Relaxed structures: amorphous Ge47Si17Te36

A learned potential made each cell by melting and quenching, and DFT then relaxed it at 0 K.

A cell of the glass, with its volume free (Ge47Si17Te36), relaxed in r2SCAN+rVV10:
100
Lattice="14.2256 0 0 0 14.2256 0 0 0 14.2256" pbc="T T T"
Ge 7.733 10.065 0.036
Ge 4.08 9.248 0.177
Ge 10.939 8.17 0.334
Ge 1.45 13.35 0.344
Ge 0.622 11.026 0.595
Si 12.469 11.281 0.72
Ge 6.182 3.161 0.751
Ge 0.571 6.275 0.826
Te 1.035 3.638 1.057
Ge 11.914 13.609 1.12
Te 9.244 13.843 1.144
Si 4.436 7.166 1.332
Te 5.16 13.087 1.44
Te 8.048 7.792 1.49
Ge 12.819 2.927 1.704
Si 12.703 6.954 1.792
Ge 8.625 11.37 1.916
Si 4.079 10.823 2.003
Te 8.429 3.943 2.155
Ge 2.367 6.769 2.427
Te 10.951 10.098 2.429
Ge 1.254 0.183 2.645
Si 1.846 10.791 2.621
Ge 3.721 0.915 2.857
Ge 13.034 0.72 2.972
Te 11.72 4.93 2.962
Si 5.929 7.805 3.027
Te 4.718 3.563 3.231
Ge 1.63 8.719 3.702
Ge 13.491 8.046 3.847
Ge 5.403 10.025 3.808
Si 7.392 11.308 3.99
Ge 2.495 4.954 4.118
Ge 1.327 12.465 4.167
Si 6.817 4.358 4.411
Ge 8.767 0.861 4.727
Te 13.238 11.626 5.037
Ge 6.953 13.387 5.037
Ge 4.593 14.196 5.034
Ge 6.323 6.653 5.074
Te 9.797 6.721 5.142
Te 8.971 10.011 5.409
Ge 12.515 14.086 5.405
Ge 3.922 6.388 5.609
Te 1.305 2.502 5.84
Ge 11.947 8.209 5.791
Ge 7.364 2.568 5.947
Te 13.894 6.21 5.9
Ge 2.696 8.508 5.901
Si 3.039 12.563 5.852
Te 11.493 3.282 6.043
Ge 4.183 10.429 5.972
Si 10.256 14.223 6.507
Ge 5.215 1.582 6.769
Ge 7.735 8.026 6.825
Si 0.122 0.546 6.972
Ge 10.123 5.18 7.203
Ge 7.054 12.591 7.399
Ge 3.302 2.931 7.522
Si 1.031 7.783 7.47
Si 3.921 5.248 7.702
Ge 8.103 3.91 7.837
Si 10.989 1.68 7.915
Te 1.725 13.044 7.947
Te 5.829 10.254 8.013
Ge 11.347 8.863 8.207
Te 9.583 12.401 8.151
Te 13.915 9.472 8.747
Te 5.822 0.145 8.871
Te 6.188 5.391 8.979
Te 13.162 1.169 9.114
Te 11.528 6.315 9.051
Te 2.152 6.304 9.19
Te 9.366 2.486 9.655
Te 2.591 2.181 9.904
Te 8.713 9.286 10.448
Ge 4.947 2.98 11.098
Te 2.48 10.673 11.052
Ge 6.369 8.228 11.28
Te 10.727 13.853 11.403
Ge 4.737 12.05 11.502
Te 12.904 4.19 12.024
Te 3.773 5.231 12.192
Ge 1.25 3.12 12.514
Te 9.599 5.879 12.529
Ge 9.307 10.774 12.504
Te 0.247 0.395 12.555
Te 0.551 7.308 12.659
Te 11.929 10.174 12.714
Ge 8.465 13.255 12.713
Ge 5.686 10.085 12.793
Te 7.763 2.385 12.85
Ge 7.247 6.841 13.193
Si 12.039 0.603 13.295
Ge 1.873 9.495 13.289
Te 3.894 1.783 13.486
Ge 3.712 13.363 13.451
Si 11.724 2.873 13.776
Si 9.521 3.761 13.94
Ge 5.459 5.419 14.152

A cell of the glass, with its volume free (Ge47Si17Te36), relaxed in r2SCAN+rVV10:
100
Lattice="14.23 0 0 0 14.23 0 0 0 14.23" pbc="T T T"
Te 8.59 12.196 0.202
Ge 10.722 5.531 0.42
Te 13.228 4.637 0.473
Te 12.524 11.478 0.801
Te 6.866 0.825 1.008
Ge 6.587 6.917 1.177
Si 10.689 7.815 1.222
Te 2.331 14.134 1.356
Si 0.438 10.38 1.629
Te 11.211 0.524 1.75
Ge 4.611 8.209 1.83
Ge 8.432 8.37 1.879
Ge 5.411 2.827 2.043
Si 7.774 10.711 2.116
Si 5.377 10.456 2.188
Ge 7.096 4.743 2.279
Te 2.531 4.916 2.272
Ge 9.646 4.611 2.475
Si 1.819 12.052 2.701
Ge 3.778 1.188 3.195
Ge 13.846 4.911 3.155
Ge 10.121 2.361 3.318
Si 3.202 7.084 3.394
Ge 11.705 7.946 3.37
Ge 13.874 9.113 3.519
Ge 11.558 5.561 3.82
Si 3.805 11.27 3.776
Te 14.02 2.276 3.862
Ge 11.023 12.736 3.97
Ge 2.393 3.031 4.289
Te 8.47 11.875 4.29
Si 6.817 5.631 4.499
Te 7.945 7.991 4.481
Te 4.83 13.415 4.644
Si 1.565 8.214 4.658
Ge 12.823 11.058 4.763
Te 0.525 12.87 4.758
Te 7.922 1.851 4.936
Ge 4.641 6.37 5.147
Ge 10.366 9.188 5.125
Ge 11.677 2.293 5.187
Ge 2.975 9.908 5.714
Ge 2.963 4.747 6
Ge 11.26 0.01 6.119
Si 7.697 4.153 6.088
Ge 11.6 4.573 6.08
Te 0.778 6.239 6.109
Si 4.589 8.323 6.575
Te 11.897 7.773 6.874
Ge 12.473 10.336 7.197
Ge 9.576 5.11 7.27
Te 6.731 9.307 7.428
Ge 2.025 11.533 7.539
Ge 5.242 12.656 7.54
Te 3.474 0.543 7.722
Te 13.246 13.875 7.928
Ge 6.287 3.97 8.066
Ge 9.95 0.48 8.21
Ge 12.684 3.728 8.193
Ge 3.904 4.69 8.26
Te 10.212 11.026 8.496
Ge 0.221 2.012 8.734
Te 3.39 7.322 8.662
Ge 9.695 7.358 8.664
Te 0.356 9.595 8.651
Te 7.452 14.035 8.891
Te 10.056 3.126 8.982
Si 6.457 2.061 9.509
Te 7.123 5.963 9.568
Te 3.929 11.182 9.555
Ge 5.428 8.861 9.849
Si 4.24 1.467 9.917
Te 13.499 5.483 9.967
Ge 11.421 14.145 10.152
Te 2.986 3.629 10.467
Si 11.32 6.669 10.6
Ge 13.005 1.744 10.843
Ge 11.208 11.751 10.837
Ge 13.398 10.448 10.92
Te 8.012 8.885 11.537
Ge 7.276 2.52 11.711
Ge 7.781 4.956 11.912
Ge 12.564 8.355 11.949
Te 4.339 14.076 11.85
Ge 11.19 2.95 12.119
Te 9.403 1.047 12.204
Ge 10.212 5.225 12.242
Te 4.15 7.15 12.254
Te 1.177 11.4 12.282
Ge 9.682 10.596 12.674
Te 0.524 7.32 12.947
Te 0.009 0.982 13.024
Ge 6.674 6.927 12.991
Si 5.649 1.564 13.191
Ge 11.428 9.389 13.854
Si 1.405 9.466 13.89
Te 4.198 3.434 13.966
Si 3.666 8.925 14.001
Te 4.845 11.16 14.005
Ge 12.267 2.225 14.221

A cell of the glass, with its volume free (Ge47Si17Te36), relaxed in r2SCAN+rVV10:
100
Lattice="14.0623 0 0 0 14.0623 0 0 0 14.0623" pbc="T T T"
Si 11.43 5.272 -0.001
Ge 0.521 1.499 0.109
Ge 5.532 6.564 0.083
Si 2.458 9.064 0.062
Ge 11.06 1.514 0.295
Te 2.132 4.726 0.357
Ge 4.861 8.996 0.606
Te 12.753 13.618 0.627
Te 8.163 10.015 0.717
Ge 1.178 7.129 0.807
Ge 5.01 11.462 0.792
Ge 9.404 6.011 1.093
Te 0.849 10.643 1.26
Ge 2.779 12.378 1.411
Te 12.4 3.49 1.462
Ge 5.611 4.28 1.553
Ge 7.933 13.777 1.799
Ge 9.305 1.805 2.034
Te 5.116 1.459 2.053
Ge 8.109 4.026 2.125
Ge 9.443 8.275 2.185
Ge 6.371 12.061 2.826
Te 10.177 12.364 2.772
Ge 2.521 1.871 3.214
Ge 0.791 7.363 3.233
Ge 11.558 9.181 3.235
Te 5.067 8.966 3.301
Te 12.32 6.569 3.472
Ge 2.76 13.476 3.63
Ge 7.718 8.839 3.862
Ge 10.525 0.721 3.968
Te 2.16 5.238 4.114
Te 5.357 5.026 4.228
Ge 8.275 11.249 4.339
Te 13.084 1.089 4.396
Si 4.955 12.909 4.507
Ge 5.572 1.132 4.647
Ge 1.707 8.948 4.898
Ge 13.288 3.73 4.972
Te 8.021 4.304 4.956
Te 13.91 10.996 4.951
Ge 10.64 8.959 5.68
Te 3.389 1.959 5.846
Ge 1.561 12.987 5.796
Ge 7.563 1.741 5.923
Te 8.297 7.9 6.237
Ge 9.687 0.534 6.297
Ge 12.117 7.076 6.313
Te 11.109 4.591 6.581
Ge 0.46 7.557 6.64
Si 5.161 11.829 6.589
Si 1.831 5.588 6.669
Ge 8.962 12.205 6.684
Te 4.955 9.266 6.804
Te 0.733 3.308 7.311
Ge 10.917 10.701 7.432
Si 13.349 11.001 7.458
Si 3.042 12.106 7.518
Te 13.981 13.45 7.949
Ge 11.514 1.162 8.096
Ge 6.822 12.633 8.127
Te 3.647 6.252 8.209
Te 6.416 1.211 8.263
Ge 5.611 4.196 8.339
Si 0.725 9.205 8.342
Si 2.966 9.912 8.254
Ge 12.481 3.561 8.625
Te 8.009 5.246 8.976
Te 10.958 7.27 9.044
Ge 10.75 9.82 9.716
Te 3.119 13.448 9.739
Te 9.923 0.757 10.224
Ge 12.388 5.425 10.295
Si 4.068 9.912 10.345
Ge 5.406 11.994 10.309
Te 5.669 7.994 10.439
Ge 0.529 8.72 10.667
Te 2.667 3.252 10.84
Ge 5.118 4.238 10.791
Te 8.52 10.354 10.879
Te 13.286 12.531 11.161
Ge 12.638 10.01 11.287
Si 8.422 4.875 11.445
Si 0.137 6.505 11.469
Te 13.684 2.084 11.569
Si 1.7 12.169 11.674
Ge 10.759 4.441 11.894
Si 4.481 6.29 11.929
Si 2.297 9.865 11.883
Si 11.201 2.092 11.968
Si 2.225 5.447 11.979
Te 6.937 3.015 12.296
Te 4.334 0.866 12.766
Ge 5.682 12.69 12.769
Te 8.02 6.92 13.028
Ge 9.791 11.323 13.052
Te 8.135 13.569 13.195
Ge 2.125 13.721 13.5
Ge 13.158 6.9 13.601
Te 11.795 9.137 13.595

A cell of the glass, with its volume free (Ge47Si17Te36), relaxed in r2SCAN+rVV10:
100
Lattice="14.1016 0 0 0 14.1016 0 0 0 14.1016" pbc="T T T"
Ge 5.645 5.596 0.022
Te 7.386 9.31 0.073
Ge 6.547 13.416 0.169
Te 8.223 5.569 0.254
Ge 1.581 2.671 0.425
Te 2.348 12.608 0.674
Ge 10.688 13.556 1.021
Si 3.895 2.243 1.136
Ge 13.537 9 1.276
Ge 4.664 4.362 1.847
Ge 2.628 5.653 2.099
Te 0.229 1.602 2.409
Te 11.094 1.655 2.378
Te 9.252 11.888 2.417
Ge 8.188 4.25 2.487
Ge 7.171 13.743 2.542
Te 3.942 7.931 2.595
Ge 8.471 1.789 2.793
Te 12.662 5.47 2.85
Te 9.486 8.052 2.959
Te 3.968 0.788 3.221
Ge 11.801 9.449 3.415
Ge 10.074 5.445 3.585
Si 6.133 4.704 3.67
Te 1.865 10.031 3.767
Te 6.028 10.462 4.128
Ge 1.843 4.526 4.21
Ge 5.741 6.952 4.31
Ge 13.724 3.31 4.479
Ge 12.783 7.471 4.582
Ge 7.585 8.505 4.849
Te 0.518 12.413 4.865
Ge 6.927 12.839 4.891
Ge 3.432 2.719 4.96
Ge 0.882 8.178 5.374
Te 8.015 1.853 5.468
Ge 5.757 3.285 5.596
Ge 11.059 10.441 5.612
Ge 9.32 12.238 5.57
Te 10.908 0.202 5.982
Ge 2.229 6.216 5.98
Te 10.025 4.823 6.078
Ge 4.54 6.787 6.431
Te 1.569 1.661 6.557
Si 11.663 6.678 6.551
Te 4.974 13.418 6.57
Ge 2.622 11.306 6.651
Ge 12.932 11.642 6.772
Si 10.617 8.702 7.196
Te 8.14 8.202 7.441
Te 0.415 9.489 7.605
Te 4.548 9.11 7.704
Te 5.608 4.802 7.755
Ge 1.256 5.597 8.151
Te 8.576 11.761 8.151
Si 12.971 5.748 8.254
Si 1.046 3.234 8.528
Ge 10.465 13.657 8.607
Te 8.71 1.676 8.839
Te 12.618 3.258 8.801
Ge 6.684 13.642 8.808
Te 2.114 13.027 8.859
Ge 13.134 13.176 8.933
Ge 11.352 9.204 9.426
Te 4.378 1.669 9.727
Te 8.806 4.965 10.144
Ge 12.395 7.104 10.091
Ge 3.68 8.332 10.071
Ge 1.954 6.603 10.294
Ge 12.686 11.1 10.297
Ge 2.13 2.768 10.663
Te 5.873 7.061 10.885
Te 9.194 8.576 10.862
Te 5.88 11.796 10.873
Si 3.41 12.335 10.923
Si 8.098 2.704 11.083
Si 10.523 6.389 11.371
Si 0.112 7.624 11.482
Ge 2.801 10.143 11.533
Si 5.777 2.632 11.587
Ge 0.402 9.994 11.573
Te 9.271 12.3 11.647
Si 2.691 4.88 11.797
Si 5.012 4.831 11.975
Te 13.05 0.677 12.091
Si 11.513 11.435 12.351
Si 1.333 1.372 12.47
Si 3.05 13.895 12.676
Te 9.314 2.201 13.194
Ge 5.015 1.1 13.427
Te 11.607 5.296 13.392
Ge 5.262 7.966 13.497
Si 8.85 13.867 13.548
Ge 5.65 11.153 13.58
Ge 13.77 6.845 13.718
Te 11.343 9.298 13.712
Ge 12.703 12.815 13.838
Ge 3.471 9.819 13.91
Ge 1.479 5.112 13.976
Ge 0.334 10.948 13.971

A cell of the glass, with its volume free (Ge47Si17Te36), relaxed in r2SCAN+rVV10:
100
Lattice="14.0821 0 0 0 14.0821 0 0 0 14.0821" pbc="T T T"
Si 10.07 1.141 0.14
Ge 4.835 10.927 0.122
Si 8.095 13.994 0.362
Si 2.974 12.359 0.516
Ge 11.632 4.99 0.635
Ge 8.587 10.071 0.652
Ge 0.434 2.117 0.814
Ge 4.016 0.285 1.102
Ge 1.927 6.697 1.237
Si 7.748 4.056 1.289
Si 13.485 0.02 1.411
Te 3.959 4.184 1.402
Si 10.68 7.017 1.49
Si 6.41 10.008 1.68
Si 2.603 2.094 1.789
Ge 5.704 7.738 1.787
Te 12.26 8.935 1.915
Si 13.162 3.769 2.002
Ge 1.467 11.135 1.972
Ge 11.298 0.51 2.105
Si 10.19 10.28 2.435
Ge 7.206 6.015 2.635
Si 7.573 0.196 2.666
Ge 3.537 7.779 2.908
Ge 7.788 2.513 3.134
Ge 5.261 13.738 3.088
Te 0.187 5.726 3.243
Ge 10.659 12.492 3.293
Ge 0.534 13.128 3.318
Ge 11.901 2.415 3.547
Ge 9.382 6.76 3.464
Ge 3.267 10.174 3.452
Ge 5.526 11.329 3.458
Ge 2.499 2.22 4.17
Ge 5.613 2.81 4.355
Te 9.081 9.152 4.458
Si 8.721 13.295 4.453
Ge 9.728 2.987 4.633
Ge 5.964 5.211 4.655
Te 12.717 11.937 4.746
Ge 2.077 4.57 4.831
Te 14.033 1.423 4.912
Ge 3.788 6.343 4.878
Ge 4.018 0.444 5.154
Ge 9.819 5.357 5.426
Te 7.018 11.805 5.602
Si 2.543 10.194 5.711
Te 0.345 8.868 5.764
Te 9.655 0.854 6.206
Te 2.133 12.665 6.25
Te 5.712 1.681 6.75
Te 7.539 5.872 6.687
Te 0.563 4.566 6.98
Ge 11.583 6.008 7.128
Si 3.524 7.032 7.145
Te 4.391 9.406 7.277
Ge 1.148 7.083 7.506
Ge 11.976 10.994 7.769
Te 10.754 3.59 8.123
Ge 8.347 9.492 8.138
Te 4.495 4.942 8.207
Ge 8.01 3.413 8.412
Ge 13.465 0.727 8.588
Te 5.475 12.691 8.679
Te 9.626 11.945 8.816
Te 2.083 1.219 8.974
Te 10.101 7.469 8.987
Ge 2.705 12.536 8.957
Si 12.026 9.14 9.428
Te 13.653 12.282 9.417
Te 0.099 7.764 9.81
Te 7.233 9.047 10.508
Ge 11.719 4.41 10.565
Te 7.726 5.202 10.598
Ge 5.487 10.944 10.555
Te 8.725 1.448 10.681
Te 3.189 9.637 10.689
Te 3.511 5.494 10.828
Te 5.256 1.604 10.86
Te 12.84 1.904 11.185
Ge 10.167 11.965 11.423
Ge 2.603 1.318 11.574
Si 9.552 3.66 11.596
Ge 5.571 4.069 11.775
Te 11.597 9.797 11.845
Te 2.342 12.807 12.123
Ge 5.98 12.249 12.527
Ge 11.288 13.993 12.454
Ge 0.904 2.897 12.619
Te 12.933 6.175 12.777
Ge 1.425 5.395 12.971
Si 3.627 9.192 13.122
Ge 8.342 11.921 13.129
Te 5.143 7.192 13.374
Ge 5.873 0.56 13.492
Te 13.008 12.429 13.71
Te 8.978 7.629 13.778
Ge 9.72 3.568 14.006
Ge 5.94 3.173 14.071
Te 1.226 9.037 14.054

A cell of the glass, with its volume free (Ge47Si17Te36), relaxed in r2SCAN+rVV10:
100
Lattice="14.1534 0 0 0 14.1534 0 0 0 14.1534" pbc="T T T"
Ge 10.585 4.902 0.037
Ge 8.221 0.779 0.109
Te 4.133 10.863 0.14
Ge 7.474 12.443 0.14
Te 13.312 8.492 0.28
Si 11.611 2.793 0.54
Ge 11.914 13.317 0.536
Ge 5.246 7.598 0.648
Si 2.788 0.798 0.92
Ge 2.888 6.682 1.275
Te 9.371 8.373 1.32
Ge 4.236 2.608 1.415
Ge 6.596 5.64 1.394
Ge 6.394 9.771 1.372
Si 8.99 5.852 1.616
Ge 0.785 1.786 1.711
Ge 3.543 12.869 1.893
Te 10.185 12.083 2.182
Si 13.118 0.356 2.274
Ge 0.866 7.822 2.388
Te 8.196 2.005 2.452
Te 13.582 5.531 2.476
Ge 3.37 4.614 2.608
Te 11.683 2.276 3.064
Te 1.469 11.502 3.069
Ge 5.695 1.703 3.172
Ge 1.151 3.733 3.221
Te 4.479 9.241 3.257
Te 5.673 13.186 3.291
Ge 5.593 5.213 3.594
Ge 9.845 8.138 3.856
Ge 13.577 12.917 3.978
Te 9.525 5.562 4.105
Te 12.324 9.016 4.25
Ge 11.521 11.564 4.417
Ge 5.045 7.256 4.885
Ge 6.146 3.314 5.018
Te 3.084 0.478 5.195
Te 2.389 6.887 5.173
Ge 2.175 10.064 5.471
Te 8.332 9.608 5.554
Te 0.193 3.45 5.755
Ge 8.443 2.596 5.869
Te 7.739 14.097 5.909
Si 13.763 13.64 6.227
Te 4.812 10.742 6.315
Si 1.126 1.163 6.568
Ge 10.16 12.292 6.664
Te 11.58 0.456 6.842
Ge 2.347 4.778 6.787
Ge 4.65 3.785 6.905
Ge 10.695 8.903 6.939
Ge 6.141 8.332 6.964
Te 0.427 11.392 7.191
Ge 4.263 1.444 7.374
Te 13.686 7.466 7.691
Te 9.587 6.57 7.802
Si 6.075 14.077 7.809
Si 2.226 1.194 8.632
Te 8.038 3.246 8.578
Si 1.408 6.082 8.643
Ge 4.843 12.112 8.551
Te 3.636 7.371 8.692
Ge 5.653 5.03 8.867
Te 11.368 10.83 8.982
Ge 11.775 6.299 9.136
Te 12.455 3.8 9.332
Si 7.094 1.092 9.497
Te 7.58 9.593 9.499
Ge 2.958 13.279 9.583
Te 9.26 13.983 9.856
Te 1.27 11.389 10.176
Ge 2.013 2.756 10.422
Ge 0.524 4.672 10.383
Ge 9.244 11.363 10.441
Si 4.3 3.645 10.527
Ge 5.445 10.694 10.51
Te 13.083 0.108 10.786
Ge 4.024 8.641 10.991
Ge 5.61 1.75 11.232
Ge 10.778 1.695 11.248
Te 11.319 7.61 11.362
Si 4.178 13.954 11.622
Te 9.034 4.44 12.048
Si 0.67 1.488 12.054
Te 5.865 7.046 12.118
Te 1.739 8.37 12.284
Si 4.268 5.039 12.41
Ge 5.645 12.224 12.497
Ge 12.638 12.125 12.551
Ge 0.186 5.032 12.825
Si 2.274 0.071 12.932
Ge 7.246 2.591 12.925
Te 9.494 11.136 13.006
Te 1.141 11.916 13.121
Si 2.299 6.071 13.235
Si 12.391 6.398 13.314
Ge 10.559 0.939 13.646
Ge 13.914 2.828 13.843
Ge 5.622 3.925 14.09
